Relaxed point defects in PbBiNO5 (C2221)

Each is one defect in a periodic cell, named by the atoms that it adds and removes. Nearby atoms may have rearranged, and its site needn't be the most stable one. Unless it was free, the lattice is the bulk crystal's, which may come from another functional.

One Bi vacancy (Bi7N8O40Pb8, charge -3), relaxed in r2SCAN+rVV10:
63
Lattice="2.8058 -7.4029 5.5555 2.8058 -7.4029 -5.5555 11.223 0 0" pbc="T T T"
O 9.728 -7.367 -5.52
Pb 5.504 -8.763 -4.216
Bi 8.418 -6.257 -4.153
Pb 11.337 -8.747 -4.147
O 7.11 -7.398 -2.802
O 9.771 -7.353 -2.774
O 12.565 -7.532 -2.67
O 4.355 -7.66 -2.632
O 12.201 -10.792 -2.177
O 9.25 -3.228 -2.132
O 6.519 -10.544 -1.987
O 3.526 -3.008 -1.896
O 5.595 -12.459 -1.503
Bi 14.015 -8.52 -1.463
Pb 5.518 -6.119 -1.502
Pb 11.344 -6.07 -1.499
N 5.614 -11.197 -1.399
N 11.292 -11.208 -1.417
Bi 8.43 -8.466 -1.411
O 2.916 -5.061 -1.434
N 8.388 -3.802 -1.416
O 11.132 -12.453 -1.261
O 8.378 -5.066 -1.346
N 2.747 -3.814 -1.319
O 10.538 -10.397 -0.811
O 7.537 -3.137 -0.77
O 4.732 -10.611 -0.724
O 1.794 -3.389 -0.614
O 9.872 -14.749 0.017
O 4.103 -7.372 0.005
O 7.039 -7.389 -0.009
O 9.747 -7.377 0.01
O 12.652 -7.345 0.026
O 10.343 -4.258 0.703
O 4.826 -4.232 0.707
O 13.218 -11.667 0.791
O 7.441 -11.579 0.775
O 14.029 -9.715 1.334
O 11.198 -2.353 1.34
N 8.353 -10.982 1.383
N 14.087 -10.986 1.404
O 8.391 -9.708 1.39
Pb 5.563 -8.703 1.378
Pb 11.259 -8.678 1.391
Bi 8.404 -6.296 1.392
Bi 2.805 -6.237 1.36
N 5.664 -3.591 1.394
N 11.192 -3.627 1.379
O 5.647 -2.325 1.385
O 9.253 -11.618 2.002
O 14.992 -11.532 2.069
O 6.517 -4.196 2.096
O 12.035 -4.221 2.092
O 4.173 -7.325 2.708
O 12.724 -7.348 2.725
O 7.066 -7.385 2.787
O 9.784 -7.366 2.801
Bi 8.406 -8.452 4.203
Bi 14.038 -8.521 4.184
Pb 5.488 -6.072 4.253
Pb 11.326 -6.1 4.264
O 12.489 -7.656 5.364
O 4.284 -7.569 5.393

One Pb vacancy (Bi8N8O40Pb7, charge -2), relaxed in r2SCAN+rVV10:
63
Lattice="2.8058 -7.4029 5.5555 2.8058 -7.4029 -5.5555 11.223 0 0" pbc="T T T"
Pb 5.604 -8.789 -4.179
Pb 11.23 -8.745 -4.179
Bi 2.83 -6.317 -4.169
Bi 8.393 -6.342 -4.19
O 4.198 -7.442 -2.803
O 7.057 -7.445 -2.822
O 9.77 -7.415 -2.793
O 12.711 -7.428 -2.771
O 12.056 -10.54 -2.069
O 3.585 -3.095 -2.082
O 6.511 -10.624 -2.035
O 9.306 -3.095 -1.996
O 8.499 -5.052 -1.466
O 2.752 -5.035 -1.519
N 2.739 -3.765 -1.452
O 11.283 -12.459 -1.372
N 11.221 -11.194 -1.39
Bi 8.367 -8.519 -1.351
Pb 5.613 -6.079 -1.355
Pb 11.232 -6.098 -1.384
N 8.458 -3.789 -1.376
N 5.631 -11.151 -1.295
Bi 14.08 -8.503 -1.338
O 5.563 -12.421 -1.244
O 10.325 -10.608 -0.731
O 1.866 -3.207 -0.728
O 7.572 -3.246 -0.668
O 4.838 -10.452 -0.632
O 4.054 -7.253 -0.09
O 7.115 -7.317 -0.088
O 9.785 -7.455 -0.001
O 12.629 -7.449 0.011
O 4.228 -0.062 -0.003
O 1.362 -0.028 0.014
O 13.106 -11.567 0.657
O 4.754 -4.256 0.734
O 7.662 -11.758 0.794
O 10.409 -4.284 0.758
O 8.402 -9.762 1.288
O 11.191 -2.331 1.347
N 8.474 -11.018 1.406
N 13.989 -11.019 1.378
O 14.05 -9.761 1.438
Pb 11.223 -8.791 1.38
Bi 2.808 -6.289 1.383
Bi 8.39 -6.326 1.364
N 5.629 -3.622 1.382
N 11.229 -3.596 1.419
O 5.634 -2.356 1.352
O 14.798 -11.725 2.035
O 9.372 -11.522 2.139
O 6.499 -4.231 2.058
O 12.089 -4.147 2.155
O 9.817 -7.444 2.746
O 12.645 -7.426 2.752
O 4.086 -7.27 2.827
O 7.15 -7.308 2.832
Bi 8.374 -8.521 4.091
Bi 14.076 -8.492 4.103
Pb 5.613 -6.081 4.095
Pb 11.22 -6.093 4.144
O 9.737 -7.432 5.522
O 12.677 -7.411 5.544

One N vacancy (Bi8N7O40Pb8, charge -5), loosely relaxed in r2SCAN+rVV10:
63
Lattice="2.8058 -7.4029 5.5555 2.8058 -7.4029 -5.5555 11.223 0 0" pbc="T T T"
Pb 5.737 -8.639 -4.258
Bi 2.888 -6.304 -4.191
Bi 8.539 -6.731 -4.146
O 4.284 -7.392 -2.754
O 12.834 -7.397 -2.821
O 9.949 -7.819 -2.635
O 7.078 -7.439 -2.615
O 9.303 -3.257 -2.105
O 6.23 -10.365 -2.037
O 3.704 -3.233 -1.963
O 12.239 -10.559 -1.839
O 5.575 -12.388 -1.553
N 8.345 -3.849 -1.555
Bi 14.049 -8.591 -1.507
Pb 11.249 -6.327 -1.461
N 5.507 -11.142 -1.358
O 8.359 -5.11 -1.447
Bi 8.359 -8.626 -1.285
O 2.82 -5.105 -1.273
N 2.817 -3.834 -1.301
N 11.351 -11.144 -1.162
Pb 5.565 -6.018 -1.189
O 7.362 -3.199 -1.097
O 11.37 -12.388 -1.04
O 1.939 -3.199 -0.673
O 10.43 -10.475 -0.615
O 4.724 -10.684 -0.485
O 9.766 -14.556 -0.073
O 15.519 -14.574 -0.059
O 12.566 -7.672 -0.145
O 4.073 -7.545 -0.027
O 6.964 -7.461 0.038
O 9.711 -7.492 -0.042
O 1.29 -0.102 0.07
O 7.522 -11.547 0.583
O 10.449 -4.266 0.67
O 13.304 -11.817 0.939
O 5.648 -1.56 1.074
O 4.792 -5.224 1.206
N 8.394 -11.048 1.338
Bi 2.907 -6.244 1.323
Bi 8.344 -6.09 1.317
O 11.138 -2.305 1.342
Pb 7.823 -2.072 1.349
O 13.982 -9.799 1.423
Pb 11.132 -8.699 1.447
N 11.246 -3.562 1.352
N 14.111 -11.055 1.527
O 8.442 -9.777 1.46
Pb 5.569 -8.623 1.526
O 9.208 -11.768 1.961
O 12.146 -4.103 2.045
O 7.302 -4.155 2.116
O 15.05 -11.528 2.22
O 9.67 -7.2 2.684
O 6.95 -7.085 2.708
O 4.003 -7.4 2.795
O 12.509 -7.445 2.827
Pb 5.664 -5.162 3.267
Pb 11.243 -5.975 4.111
Bi 13.916 -8.429 4.22
Bi 8.305 -8.306 4.201
O 9.901 -7.345 5.285

One N vacancy (Bi8N7O40Pb8, charge -4, atomic moments summing to 0.9 μB), loosely relaxed in r2SCAN+rVV10:
63
Lattice="2.8058 -7.4029 5.5555 2.8058 -7.4029 -5.5555 11.223 0 0" pbc="T T T"
O 8.465 -8.932 -4.371
Pb 5.695 -8.64 -4.232
Bi 2.859 -6.297 -4.218
Bi 8.471 -6.647 -4.141
O 4.228 -7.354 -2.778
O 12.778 -7.375 -2.834
O 9.93 -7.666 -2.596
O 7.03 -7.375 -2.606
O 9.291 -3.249 -2.061
O 6.262 -10.377 -2.005
O 3.711 -3.226 -1.957
O 12.236 -10.582 -1.899
O 5.632 -12.417 -1.562
Bi 14.032 -8.57 -1.525
Pb 11.27 -6.219 -1.455
N 8.346 -3.825 -1.469
N 5.523 -11.171 -1.365
Bi 8.328 -8.575 -1.34
O 2.802 -5.092 -1.286
O 8.354 -5.083 -1.335
N 2.82 -3.82 -1.294
N 11.338 -11.161 -1.232
O 11.375 -12.399 -1.058
Pb 5.535 -5.942 -1.149
O 7.38 -3.157 -1.001
O 10.376 -10.488 -0.753
O 1.961 -3.182 -0.642
O 4.685 -10.739 -0.534
O 12.546 -7.639 -0.162
O 15.513 -14.684 -0.063
O 9.758 -14.581 -0.091
O 4.068 -7.536 -0.044
O 6.978 -7.406 0.042
O 9.684 -7.422 -0.007
O 1.298 -0.081 0.044
O 7.539 -11.533 0.566
O 10.418 -4.314 0.72
O 13.294 -11.815 0.959
O 4.784 -5.232 1.192
N 8.403 -11.029 1.324
Bi 2.896 -6.249 1.315
O 11.122 -2.332 1.313
Pb 7.921 -1.81 1.325
O 8.447 -9.758 1.448
O 13.965 -9.781 1.384
Pb 11.187 -8.728 1.429
Bi 8.368 -6.217 1.359
N 11.22 -3.592 1.374
N 14.099 -11.036 1.522
Pb 5.551 -8.659 1.477
O 7.415 -4.361 1.94
O 9.215 -11.744 1.957
O 12.119 -4.109 2.084
O 15.044 -11.482 2.226
O 9.701 -7.262 2.726
O 6.976 -7.205 2.714
O 12.549 -7.478 2.81
O 4.05 -7.388 2.784
Pb 5.661 -5.308 3.241
Pb 11.264 -6.026 4.138
Bi 13.977 -8.475 4.196
Bi 8.302 -8.389 4.264
O 9.922 -7.389 5.346

One N vacancy (Bi8N7O40Pb8, charge -6, atomic moments summing to 0.8 μB), loosely relaxed in r2SCAN+rVV10:
63
Lattice="2.8058 -7.4029 5.5555 2.8058 -7.4029 -5.5555 11.223 0 0" pbc="T T T"
Pb 5.724 -8.666 -4.272
Bi 8.529 -6.73 -4.154
Bi 2.884 -6.296 -4.183
O 4.278 -7.393 -2.757
O 12.824 -7.39 -2.821
O 9.944 -7.788 -2.65
O 7.074 -7.439 -2.624
O 9.296 -3.219 -2.062
O 6.259 -10.356 -2.04
O 3.769 -3.219 -1.945
O 12.24 -10.556 -1.819
O 5.595 -12.392 -1.575
Bi 14.04 -8.589 -1.508
Pb 11.246 -6.297 -1.456
N 8.321 -3.826 -1.529
N 5.517 -11.141 -1.379
O 8.333 -5.101 -1.432
Bi 8.364 -8.62 -1.297
O 2.829 -5.101 -1.266
N 2.847 -3.816 -1.297
N 11.34 -11.146 -1.153
Pb 5.563 -6.01 -1.193
O 7.32 -3.173 -1.069
O 11.362 -12.394 -1.028
O 1.956 -3.159 -0.678
O 10.405 -10.475 -0.62
O 4.705 -10.685 -0.524
O 9.756 -14.578 -0.081
O 15.524 -14.573 -0.06
O 12.558 -7.663 -0.146
O 4.071 -7.549 -0.027
O 6.964 -7.469 0.034
O 9.716 -7.489 -0.046
O 1.287 -0.098 0.074
O 7.495 -11.531 0.579
O 10.442 -4.296 0.696
O 13.297 -11.84 0.954
O 5.646 -1.567 1.073
O 4.812 -5.229 1.217
N 8.374 -11.039 1.333
Bi 2.915 -6.23 1.313
Bi 8.352 -6.089 1.308
O 11.137 -2.314 1.337
Pb 7.824 -2.093 1.339
O 13.978 -9.809 1.409
N 11.255 -3.577 1.355
N 14.113 -11.067 1.523
O 8.438 -9.766 1.45
Pb 11.142 -8.713 1.452
Pb 5.564 -8.642 1.521
O 9.185 -11.766 1.954
O 12.172 -4.108 2.044
O 7.299 -4.161 2.129
O 15.066 -11.531 2.212
O 9.682 -7.203 2.677
O 6.955 -7.104 2.695
O 4.009 -7.406 2.791
O 12.512 -7.449 2.825
Pb 5.676 -5.194 3.289
Pb 11.245 -5.972 4.109
Bi 13.922 -8.442 4.218
Bi 8.313 -8.324 4.2
O 9.906 -7.349 5.29

One interstitial O atom (Bi8N8O41Pb8, charge -2), loosely relaxed in r2SCAN+rVV10:
65
Lattice="2.8058 -7.4029 5.5555 2.8058 -7.4029 -5.5555 11.223 0 0" pbc="T T T"
Pb 5.692 -8.676 -4.215
Pb 11.222 -8.605 -4.243
Bi 2.818 -6.326 -4.237
Bi 8.471 -6.213 -4.219
O 4.301 -7.318 -2.855
O 14.06 -11.007 -2.814
O 12.825 -7.466 -2.849
O 7.138 -7.347 -2.82
O 9.799 -7.309 -2.847
O 3.709 -3.295 -2.143
O 9.295 -3.206 -2.122
O 6.425 -10.478 -2.046
O 11.56 -10.087 -1.802
O 11.468 -12.292 -1.713
O 5.665 -12.486 -1.629
Bi 8.507 -8.487 -1.506
Bi 14.211 -8.549 -1.483
N 5.628 -11.229 -1.425
N 11.056 -11.152 -1.352
Pb 5.668 -6.068 -1.358
O 2.878 -5.153 -1.36
N 2.883 -3.882 -1.406
N 8.438 -3.765 -1.392
O 8.468 -5.026 -1.253
Pb 11.357 -5.958 -1.028
O 7.55 -3.094 -0.804
O 2.054 -3.243 -0.709
O 4.8 -10.765 -0.608
O 10.116 -11.083 -0.514
O 9.862 -14.71 -0.05
O 12.811 -7.621 -0.135
O 4.298 -7.473 -0.088
O 9.845 -7.506 -0.082
O 7.182 -7.435 -0.053
O 13.233 -11.666 0.616
O 7.552 -11.653 0.706
O 4.72 -4.122 0.661
O 9.91 -3.688 1.014
O 11.499 -2.207 1.122
Pb 11.306 -8.847 1.286
Pb 5.641 -8.741 1.348
Bi 2.597 -6.328 1.332
Bi 8.566 -6.342 1.331
O 11.708 -5.767 1.285
N 5.637 -3.574 1.314
N 14.09 -11.108 1.351
N 8.401 -11.049 1.409
O 8.43 -9.783 1.41
O 14.152 -9.839 1.378
O 5.686 -2.3 1.373
N 10.891 -3.204 1.625
O 6.509 -4.252 1.915
O 14.877 -11.783 2.057
O 9.226 -11.686 2.115
O 12.805 -7.671 2.734
O 9.825 -7.561 2.721
O 7.157 -7.366 2.728
O 4.283 -7.525 2.812
Pb 11.332 -6.072 3.785
Pb 5.599 -6.071 4.045
Bi 8.419 -8.492 4.148
Bi 14.157 -8.616 4.157
O 4.225 -7.387 5.518
O 12.758 -7.429 5.45
O 9.718 -7.337 5.475

One interstitial O atom (Bi8N8O41Pb8, charge -1, atomic moments summing to 0.8 μB), loosely relaxed in r2SCAN+rVV10:
65
Lattice="2.8058 -7.4029 5.5555 2.8058 -7.4029 -5.5555 11.223 0 0" pbc="T T T"
Pb 5.656 -8.657 -4.236
Pb 11.235 -8.667 -4.244
Bi 2.825 -6.274 -4.221
Bi 8.463 -6.24 -4.202
O 7.133 -7.37 -2.819
O 9.809 -7.363 -2.83
O 12.769 -7.399 -2.814
O 4.263 -7.319 -2.833
O 6.396 -10.466 -2.07
O 3.608 -3.212 -2.057
O 9.339 -3.211 -2.08
O 11.562 -12.279 -1.798
O 11.662 -10.081 -1.778
O 5.637 -12.457 -1.584
Bi 8.473 -8.556 -1.5
Bi 14.144 -8.531 -1.477
N 5.606 -11.197 -1.417
N 11.15 -11.162 -1.374
Pb 5.679 -6.06 -1.371
N 2.789 -3.853 -1.354
N 8.46 -3.786 -1.389
Pb 11.299 -6.075 -1.253
O 2.833 -5.124 -1.349
O 8.469 -5.055 -1.302
O 7.571 -3.129 -0.791
O 1.926 -3.265 -0.653
O 4.791 -10.705 -0.6
O 10.216 -11.132 -0.529
O 9.866 -14.685 -0.054
O 9.836 -7.588 -0.087
O 12.765 -7.576 -0.071
O 7.157 -7.469 -0.063
O 4.225 -7.439 -0.053
O 13.231 -11.652 0.628
O 7.548 -11.67 0.692
O 4.741 -4.177 0.687
O 10.143 -3.801 0.95
O 11.365 -2.017 1.153
Pb 11.296 -8.904 1.314
Pb 5.657 -8.761 1.349
Bi 8.601 -6.394 1.328
Bi 2.728 -6.339 1.333
O 11.497 -5.873 1.313
N 5.644 -3.581 1.323
O 5.657 -2.307 1.343
N 8.395 -11.066 1.401
N 14.082 -11.091 1.367
O 8.421 -9.801 1.407
O 14.134 -9.824 1.405
N 11.061 -3.196 1.542
O 6.536 -4.215 1.942
O 14.875 -11.767 2.069
O 9.223 -11.704 2.104
O 11.668 -3.649 2.536
O 12.76 -7.586 2.711
O 4.219 -7.431 2.738
O 7.137 -7.384 2.724
O 9.823 -7.588 2.755
Pb 11.294 -6.079 3.921
Pb 5.627 -6.018 4.053
Bi 8.406 -8.504 4.161
Bi 14.114 -8.549 4.152
O 9.735 -7.366 5.507
O 12.727 -7.375 5.472
O 4.206 -7.322 5.484

One interstitial Bi atom (Bi9N8O40Pb8, charge +5), loosely relaxed in r2SCAN+rVV10:
65
Lattice="2.8058 -7.4029 5.5555 2.8058 -7.4029 -5.5555 11.223 0 0" pbc="T T T"
O 4.103 -7.375 -5.509
Pb 11.212 -8.013 -4.214
Bi 8.266 -6.143 -4.217
Pb 5.6 -8.735 -4.14
Bi 2.945 -6.065 -4.146
O 6.184 -4.552 -3.373
O 7.112 -7.387 -2.765
O 12.715 -7.166 -2.79
O 9.766 -7.111 -2.831
O 4.177 -7.314 -2.744
O 6.623 -10.506 -2.036
O 11.355 -9.969 -1.882
O 3.571 -3.044 -1.923
N 8.521 -3.58 -1.691
Bi 8.457 -8.602 -1.569
O 5.725 -12.421 -1.488
O 11.086 -12.116 -1.541
Bi 14.059 -8.492 -1.453
N 5.717 -11.152 -1.444
Pb 11.323 -5.899 -1.365
O 2.74 -4.986 -1.371
Pb 5.632 -6.164 -1.313
N 2.686 -3.718 -1.338
O 8.509 -4.743 -1.224
N 11.103 -10.95 -1.081
O 8.347 -2.588 -0.88
O 4.796 -10.563 -0.818
O 1.738 -3.156 -0.723
O 12.532 -14.575 -0.111
O 7.136 -7.76 -0.059
O 15.472 -14.484 -0.026
O 9.889 -7.631 -0.036
O 4.148 -7.548 0.022
O 12.659 -7.419 0
O 4.258 -0.079 0.012
O 10.852 -10.716 0.118
O 7.551 -11.508 0.597
O 13.354 -11.915 0.657
O 4.284 -3.862 0.791
O 13.657 -9.802 1.19
N 5.436 -3.878 1.214
N 13.958 -11.043 1.324
Pb 11.335 -8.516 1.337
Bi 8.389 -6.721 1.348
O 10.785 -4.902 1.262
O 6.111 -2.769 1.297
Pb 5.584 -9.023 1.399
Bi 2.93 -6.377 1.417
Bi 8.438 -3.458 1.39
N 8.382 -11.114 1.463
O 6.024 -4.948 1.549
O 10.751 -2.719 1.451
O 8.605 -9.881 1.604
N 11.406 -3.836 1.558
O 12.559 -3.842 1.972
O 14.868 -11.357 2.13
O 11.529 -10.759 2.658
O 9.882 -7.653 2.705
O 12.657 -7.487 2.725
O 4.156 -7.561 2.843
O 7.126 -7.627 2.818
Pb 11.257 -5.938 4.065
Pb 5.6 -6.156 4.159
Bi 8.425 -8.63 4.259
Bi 14.028 -8.506 4.263

One interstitial Bi atom (Bi9N8O40Pb8, charge +3), loosely relaxed in r2SCAN+rVV10:
65
Lattice="2.8058 -7.4029 5.5555 2.8058 -7.4029 -5.5555 11.223 0 0" pbc="T T T"
O 4.133 -7.405 -5.551
O 12.641 -7.352 -5.496
Pb 5.607 -8.84 -4.151
Pb 11.23 -8.821 -4.151
Bi 8.363 -6.349 -4.18
Bi 2.867 -6.289 -4.129
O 7.083 -7.47 -2.784
O 9.787 -7.413 -2.818
O 12.668 -7.365 -2.759
O 4.169 -7.436 -2.732
O 12.123 -10.613 -2.05
O 9.174 -3.232 -2.095
O 6.465 -10.516 -1.996
O 3.736 -3.101 -2.031
Pb 11.225 -5.923 -1.746
O 11.286 -12.546 -1.468
O 2.79 -4.985 -1.461
N 11.261 -11.281 -1.438
N 5.571 -11.143 -1.368
Bi 8.442 -8.555 -1.437
Pb 5.627 -6.079 -1.448
N 2.806 -3.718 -1.443
O 5.597 -12.41 -1.34
Bi 14.005 -8.428 -1.329
O 8.451 -5.128 -1.289
N 8.372 -3.866 -1.342
Pb 14.042 -13.347 -0.994
O 10.345 -10.704 -0.768
O 4.644 -10.53 -0.768
O 1.891 -3.091 -0.846
O 7.51 -3.258 -0.669
O 7.007 -7.522 -0.035
O 4.214 -7.395 0.022
O 9.807 -7.435 0.032
O 4.249 -0.084 0
O 6.956 -0.017 0.009
O 12.718 -7.1 0.074
O 10.443 -3.918 0.589
O 4.844 -4.218 0.651
O 13.027 -11.591 0.803
O 7.521 -11.745 0.859
O 8.438 -9.795 1.235
N 11.276 -3.317 1.313
N 8.431 -11.068 1.359
N 13.955 -10.944 1.379
O 13.901 -9.683 1.408
Pb 10.97 -9.471 1.389
Pb 5.573 -8.916 1.399
Bi 8.152 -6.402 1.373
Bi 11.216 -6.334 1.443
Bi 3.166 -6.176 1.446
N 5.677 -3.625 1.385
O 5.682 -2.357 1.416
O 11.227 -2.065 1.401
O 14.91 -11.559 1.92
O 9.399 -11.599 1.985
O 12.172 -3.942 1.956
O 6.502 -4.271 2.082
O 9.829 -7.582 2.705
O 4.25 -7.457 2.816
O 7.046 -7.535 2.8
O 12.757 -7.176 2.771
Bi 8.426 -8.583 4.21
Bi 14.001 -8.445 4.174
Pb 5.641 -6.101 4.237

One interstitial Bi atom (Bi9N8O40Pb8, charge +2, atomic moments summing to 0.7 μB), loosely relaxed in r2SCAN+rVV10:
65
Lattice="2.8058 -7.4029 5.5555 2.8058 -7.4029 -5.5555 11.223 0 0" pbc="T T T"
Pb 5.586 -8.828 -4.156
Pb 11.248 -8.789 -4.16
Bi 8.364 -6.32 -4.171
Bi 2.854 -6.273 -4.147
O 7.081 -7.457 -2.775
O 4.164 -7.419 -2.751
O 9.793 -7.389 -2.816
O 12.665 -7.349 -2.778
O 9.177 -3.208 -2.072
O 12.108 -10.598 -2.02
O 6.494 -10.527 -2.005
O 3.754 -3.12 -2.036
Pb 11.248 -5.896 -1.705
Pb 5.62 -6.09 -1.452
O 2.8 -4.998 -1.461
O 11.275 -12.533 -1.433
O 5.615 -12.424 -1.368
N 11.235 -11.267 -1.421
N 5.597 -11.157 -1.384
Bi 8.454 -8.539 -1.436
N 2.823 -3.73 -1.443
Bi 13.991 -8.454 -1.349
O 8.432 -5.107 -1.284
N 8.364 -3.843 -1.329
Pb 14.029 -13.251 -0.963
O 10.302 -10.688 -0.776
O 4.674 -10.546 -0.776
O 1.915 -3.1 -0.84
O 7.499 -3.232 -0.66
O 12.565 -14.778 -0.002
O 15.438 -14.735 0.028
O 6.991 -7.527 -0.031
O 4.229 -7.442 -0.004
O 9.772 -7.417 0.033
O 12.728 -7.165 0.048
O 4.243 -0.073 0.01
O 4.826 -4.19 0.646
O 10.39 -3.953 0.644
O 7.542 -11.752 0.843
O 13.027 -11.645 0.831
O 8.444 -9.794 1.209
N 8.443 -11.063 1.35
N 11.255 -3.333 1.336
N 13.958 -10.984 1.414
O 13.917 -9.711 1.415
Pb 11.02 -9.407 1.381
Pb 5.558 -8.941 1.39
Bi 8.16 -6.418 1.36
Bi 3.15 -6.221 1.401
N 5.668 -3.611 1.379
O 5.686 -2.343 1.418
O 11.218 -2.069 1.407
Bi 11.217 -6.275 1.494
O 9.399 -11.585 1.999
O 14.915 -11.613 1.962
O 12.161 -3.973 1.976
O 6.491 -4.27 2.067
O 9.838 -7.637 2.685
O 12.788 -7.2 2.737
O 4.257 -7.481 2.798
O 7.058 -7.549 2.806
Bi 8.444 -8.574 4.214
Bi 13.986 -8.46 4.163
Pb 5.639 -6.112 4.22
O 4.127 -7.4 5.538

One interstitial Pb atom (Bi8N8O40Pb9, charge +4), loosely relaxed in r2SCAN+rVV10:
65
Lattice="2.8058 -7.4029 5.5555 2.8058 -7.4029 -5.5555 11.223 0 0" pbc="T T T"
Pb 11.152 -8.875 -4.201
Pb 5.542 -8.547 -4.195
Bi 8.341 -6.4 -4.168
Bi 2.813 -6.303 -4.195
O 6.106 -10.548 -2.974
O 7.002 -7.622 -2.843
O 9.698 -7.505 -2.796
O 4.218 -7.448 -2.843
O 12.704 -7.406 -2.826
O 9.262 -3.218 -2.093
N 5.581 -10.939 -1.86
O 11.928 -10.447 -1.862
Pb 11.196 -6.081 -1.735
O 3.616 -2.915 -1.74
O 5.668 -12.155 -1.583
O 11.277 -12.486 -1.392
Bi 8.449 -8.668 -1.353
Pb 5.654 -6.125 -1.4
O 8.462 -5.134 -1.409
N 8.416 -3.865 -1.413
N 11.148 -11.231 -1.277
Bi 13.985 -8.543 -1.343
O 2.812 -4.889 -1.272
O 5.024 -10.123 -1.105
N 2.944 -3.669 -1.006
O 7.534 -3.272 -0.745
O 10.213 -10.778 -0.545
O 7.023 -7.581 -0.053
O 4.215 -7.502 -0.04
O 9.749 -7.534 0.006
O 12.692 -7.395 -0.001
O 2.351 -3.217 0.035
O 4.18 -0.22 0.018
O 6.911 -0.037 -0.001
O 7.432 -11.533 0.713
O 5.061 -4.544 0.723
O 13.155 -11.818 0.945
O 10.163 -3.658 0.869
O 5.583 -2.459 1.132
O 11.548 -2.018 1.186
O 13.937 -9.8 1.28
Pb 11.154 -9.195 1.34
Bi 8.215 -6.414 1.345
N 8.371 -11.077 1.4
N 14.038 -11.055 1.437
Pb 5.613 -8.964 1.391
Bi 3.107 -6.306 1.369
Pb 11.263 -6.089 1.352
N 5.746 -3.696 1.355
O 8.524 -9.804 1.476
N 11.118 -3.163 1.52
O 9.179 -11.821 2.009
O 15.006 -11.53 2.085
O 6.595 -4.072 2.204
O 11.649 -3.756 2.485
O 9.838 -7.397 2.715
O 12.752 -7.326 2.729
O 4.266 -7.451 2.791
O 7.07 -7.511 2.793
Bi 8.477 -8.626 4.103
Bi 13.991 -8.511 4.097
Pb 5.673 -6.087 4.144
Pb 11.173 -6.032 4.458
O 4.218 -7.417 5.543
O 12.704 -7.412 5.53

One interstitial Pb atom (Bi8N8O40Pb9, charge +2), loosely relaxed in r2SCAN+rVV10:
65
Lattice="2.8058 -7.4029 5.5555 2.8058 -7.4029 -5.5555 11.223 0 0" pbc="T T T"
O 4.103 -7.353 -5.516
Pb 11.22 -8.142 -4.214
Bi 8.296 -6.146 -4.211
Pb 5.576 -8.713 -4.145
Bi 2.892 -6.092 -4.137
O 6.283 -4.414 -3.267
O 7.093 -7.374 -2.772
O 12.707 -7.201 -2.774
O 9.748 -7.136 -2.837
O 4.165 -7.333 -2.733
O 9.242 -3.833 -2.72
O 6.683 -10.568 -2.051
O 3.596 -3.135 -2
O 11.212 -12.256 -1.756
O 11.306 -10.062 -1.753
N 8.639 -3.78 -1.643
Bi 8.493 -8.567 -1.549
O 5.744 -12.418 -1.375
N 5.764 -11.151 -1.419
Bi 14.006 -8.471 -1.409
O 2.702 -5.023 -1.378
N 2.686 -3.753 -1.394
Pb 5.619 -6.179 -1.281
Pb 11.271 -5.962 -1.325
N 10.935 -11.15 -1.193
O 8.371 -2.655 -1.101
O 8.313 -4.847 -1.032
O 4.858 -10.498 -0.839
O 1.757 -3.136 -0.808
O 12.525 -14.569 -0.085
O 10.282 -11.124 -0.142
O 7.07 -7.777 -0.063
O 9.815 -7.567 -0.079
O 15.466 -14.48 -0.021
O 4.153 -7.542 0.029
O 12.695 -7.363 -0.016
O 4.242 -0.038 0.008
O 13.257 -11.673 0.456
O 4.224 -3.744 0.692
O 7.547 -11.568 0.754
N 14.059 -11.056 1.199
O 14.048 -9.784 1.213
O 10.857 -4.817 1.248
N 5.352 -3.788 1.194
Bi 8.377 -6.736 1.344
Pb 5.538 -9.013 1.408
Pb 11.308 -8.817 1.36
Bi 2.884 -6.359 1.403
Pb 8.438 -3.664 1.37
O 6.012 -2.707 1.398
O 10.945 -2.629 1.412
O 5.896 -4.898 1.487
N 11.513 -3.761 1.548
N 8.37 -11.073 1.568
O 8.482 -9.82 1.66
O 14.872 -11.67 1.938
O 12.66 -3.855 2.001
O 7.052 -7.649 2.82
O 9.792 -7.562 2.779
O 4.169 -7.537 2.833
O 12.696 -7.399 2.759
Pb 11.213 -5.965 3.995
Pb 5.594 -6.154 4.136
Bi 8.45 -8.572 4.241
Bi 13.973 -8.443 4.232
